Relaxed structures from a DFT study of these cases:
- a parallel bilayer of WS2 in AbA BcB stacking; under a vertical pressure of 4 GPa, sites lettered from the bottom, anions in capitals
- a parallel bilayer of WS2 midway between AbA BcB and AbA CaC stacking; under a vertical pressure of 4 GPa, sites lettered from the bottom, anions in capitals
- a parallel bilayer of WS2 in AbA AbA stacking; under a vertical pressure of 4 GPa, sites lettered from the bottom, anions in capitals
- a parallel bilayer of WS2 sliding from AbA BcB to AbA CaC stacking; under a vertical pressure of 4 GPa, sites lettered from the bottom, anions in capitals
- a parallel bilayer of WS2 with its upper layer shifted 1/6 of the cell's long diagonal from AbA AbA stacking; under a vertical pressure of 4 GPa, sites lettered from the bottom, anions in capitals
- a parallel bilayer of WS2 with its upper layer shifted 5/12 of the cell's long diagonal from AbA AbA stacking; under a vertical pressure of 4 GPa, sites lettered from the bottom, anions in capitals

They can include metastable forms, forms that only their symmetry keeps from distorting, and reference structures, such as a clean host or a free molecule. Many lattices were held, and may come from another functional.

A free-standing sheet (4 S and 2 W atoms), relaxed in r2SCAN+rVV10 under a vertical pressure of 4 GPa:
6
Lattice="2.7482 -1.5867 0 2.7482 1.5867 0 0 0 24" pbc="T T F"
S 0 0 7.219
W 1.832 0 8.774
S 0 0 10.33
S 0 0 13.67
W 1.832 0 15.226
S 0 0 16.781

A free-standing sheet (4 S and 2 W atoms), relaxed in r2SCAN+rVV10 with the layers' lateral shift held under a vertical pressure of 4 GPa:
6
Lattice="2.7482 -1.5867 0 2.7482 1.5867 0 0 0 24" pbc="T T F"
S 0.006 0 7.335
W 1.833 0 8.89
S 5.489 0 10.446
S 0.923 0 13.554
W 2.747 0 15.11
S 0.91 0 16.665

A free-standing sheet (4 S and 2 W atoms), relaxed in r2SCAN+rVV10 under a vertical pressure of 4 GPa:
6
Lattice="2.7482 -1.5867 0 2.7482 1.5867 0 0 0 24" pbc="T T F"
S 0 0 7.49
W 1.832 0 9.044
S 0 0 10.6
S 1.832 0 13.401
W 3.664 0 14.955
S 1.832 0 16.51

A free-standing sheet (4 S and 2 W atoms), relaxed in r2SCAN+rVV10 with the layers' lateral shift held under a vertical pressure of 4 GPa:
6
Lattice="2.7482 -1.5867 0 2.7482 1.5867 0 0 0 24" pbc="T T F"
S 5.494 0 7.464
W 1.832 0 9.018
S 0.002 0 10.575
S 2.288 0 13.426
W 4.123 0 14.981
S 2.292 0 16.536

A free-standing sheet (4 S and 2 W atoms), relaxed in r2SCAN+rVV10 with the layers' lateral shift held under a vertical pressure of 4 GPa:
6
Lattice="2.7482 -1.5867 0 2.7482 1.5867 0 0 0 24" pbc="T T F"
S 0 0 7.444
W 1.832 0 8.998
S 0 0 10.554
S 2.748 0 13.446
W 4.581 0 15.002
S 2.748 0 16.556

A free-standing sheet (4 S and 2 W atoms), relaxed in rev-vdW-DF2 under a vertical pressure of 4 GPa:
6
Lattice="2.7455 -1.5851 0 2.7455 1.5851 0 0 0 24" pbc="T T F"
S 0 0 7.216
W 1.83 0 8.784
S 0 0 10.354
S 0 0 13.646
W 1.83 0 15.216
S 0 0 16.784

A free-standing sheet (4 S and 2 W atoms), relaxed in rev-vdW-DF2 with the layers' lateral shift held under a vertical pressure of 4 GPa:
6
Lattice="2.7455 -1.5851 0 2.7455 1.5851 0 0 0 24" pbc="T T F"
S 0.006 0 7.334
W 1.831 0 8.901
S 5.484 0 10.472
S 0.922 0 13.528
W 2.744 0 15.098
S 0.909 0 16.666

A free-standing sheet (4 S and 2 W atoms), relaxed in rev-vdW-DF2 under a vertical pressure of 4 GPa:
6
Lattice="2.7455 -1.5851 0 2.7455 1.5851 0 0 0 24" pbc="T T F"
S 0 0 7.499
W 1.83 0 9.066
S 0 0 10.637
S 1.83 0 13.364
W 3.661 0 14.933
S 1.83 0 16.501

A free-standing sheet (4 S and 2 W atoms), relaxed in rev-vdW-DF2 with the layers' lateral shift held under a vertical pressure of 4 GPa:
6
Lattice="2.7455 -1.5851 0 2.7455 1.5851 0 0 0 24" pbc="T T F"
S 5.488 0 7.471
W 1.83 0 9.039
S 0.003 0 10.609
S 2.285 0 13.392
W 4.119 0 14.961
S 2.29 0 16.529

A free-standing sheet (4 S and 2 W atoms), relaxed in rev-vdW-DF2 with the layers' lateral shift held under a vertical pressure of 4 GPa:
6
Lattice="2.7455 -1.5851 0 2.7455 1.5851 0 0 0 24" pbc="T T F"
S 5.49 0 7.449
W 1.831 0 9.016
S 0 0 10.586
S 2.746 0 13.414
W 4.576 0 14.984
S 2.745 0 16.551

A free-standing sheet (4 S and 2 W atoms), relaxed in optB86b-vdW under a vertical pressure of 4 GPa:
6
Lattice="2.7439 -1.5842 0 2.7439 1.5842 0 0 0 24" pbc="T T F"
S 0 0 7.213
W 1.829 0 8.781
S 0 0 10.352
S 0 0 13.648
W 1.829 0 15.219
S 0 0 16.787

A free-standing sheet (4 S and 2 W atoms), relaxed in optB86b-vdW with the layers' lateral shift held under a vertical pressure of 4 GPa:
6
Lattice="2.7439 -1.5842 0 2.7439 1.5842 0 0 0 24" pbc="T T F"
S 0.006 0 7.329
W 1.83 0 8.897
S 5.481 0 10.468
S 0.922 0 13.532
W 2.743 0 15.102
S 0.909 0 16.671

A free-standing sheet (4 S and 2 W atoms), relaxed in optB86b-vdW under a vertical pressure of 4 GPa:
6
Lattice="2.7439 -1.5842 0 2.7439 1.5842 0 0 0 24" pbc="T T F"
S 0 0 7.493
W 1.829 0 9.061
S 0 0 10.632
S 1.829 0 13.369
W 3.659 0 14.938
S 1.829 0 16.507

A free-standing sheet (4 S and 2 W atoms), relaxed in optB86b-vdW with the layers' lateral shift held under a vertical pressure of 4 GPa:
6
Lattice="2.7439 -1.5842 0 2.7439 1.5842 0 0 0 24" pbc="T T F"
S 5.485 0 7.465
W 1.829 0 9.033
S 0.003 0 10.604
S 2.284 0 13.396
W 4.116 0 14.966
S 2.289 0 16.535

A free-standing sheet (4 S and 2 W atoms), relaxed in optB86b-vdW with the layers' lateral shift held under a vertical pressure of 4 GPa:
6
Lattice="2.7439 -1.5842 0 2.7439 1.5842 0 0 0 24" pbc="T T F"
S 5.487 0 7.442
W 1.83 0 9.01
S 0 0 10.581
S 2.744 0 13.419
W 4.573 0 14.99
S 2.743 0 16.558

A free-standing sheet (4 S and 2 W atoms), relaxed in LDA under a vertical pressure of 4 GPa:
6
Lattice="2.7114 -1.5654 0 2.7114 1.5654 0 0 0 24" pbc="T T F"
S 0 0 7.257
W 1.808 0 8.812
S 0 0 10.369
S 0 0 13.631
W 1.808 0 15.188
S 0 0 16.743

A free-standing sheet (4 S and 2 W atoms), relaxed in LDA with the layers' lateral shift held under a vertical pressure of 4 GPa:
6
Lattice="2.7114 -1.5654 0 2.7114 1.5654 0 0 0 24" pbc="T T F"
S 0.006 0 7.384
W 1.808 0 8.939
S 5.416 0 10.497
S 0.91 0 13.503
W 2.711 0 15.061
S 0.898 0 16.616

A free-standing sheet (4 S and 2 W atoms), relaxed in LDA under a vertical pressure of 4 GPa:
6
Lattice="2.7114 -1.5654 0 2.7114 1.5654 0 0 0 24" pbc="T T F"
S 0 0 7.572
W 1.808 0 9.126
S 0 0 10.686
S 1.808 0 13.316
W 3.615 0 14.873
S 1.808 0 16.428

A free-standing sheet (4 S and 2 W atoms), relaxed in LDA with the layers' lateral shift held under a vertical pressure of 4 GPa:
6
Lattice="2.7114 -1.5654 0 2.7114 1.5654 0 0 0 24" pbc="T T F"
S 5.42 0 7.54
W 1.808 0 9.095
S 0.003 0 10.653
S 2.257 0 13.348
W 4.068 0 14.905
S 2.261 0 16.46

A free-standing sheet (4 S and 2 W atoms), relaxed in LDA with the layers' lateral shift held under a vertical pressure of 4 GPa:
6
Lattice="2.7114 -1.5654 0 2.7114 1.5654 0 0 0 24" pbc="T T F"
S 5.422 0 7.516
W 1.808 0 9.07
S 0.001 0 10.628
S 2.712 0 13.372
W 4.519 0 14.93
S 2.711 0 16.484

A free-standing sheet (4 S and 2 W atoms), relaxed in r2SCAN+rVV10 with the layers' lateral shift held under a vertical pressure of 4 GPa:
6
Lattice="2.7482 -1.5867 0 2.7482 1.5867 0 0 0 24" pbc="T T F"
S 2.748 1.581 7.397
W 1.832 -0.001 8.952
S 2.748 -1.58 10.508
S 2.748 0.39 13.492
W 4.58 0.398 15.048
S 2.748 0.403 16.603
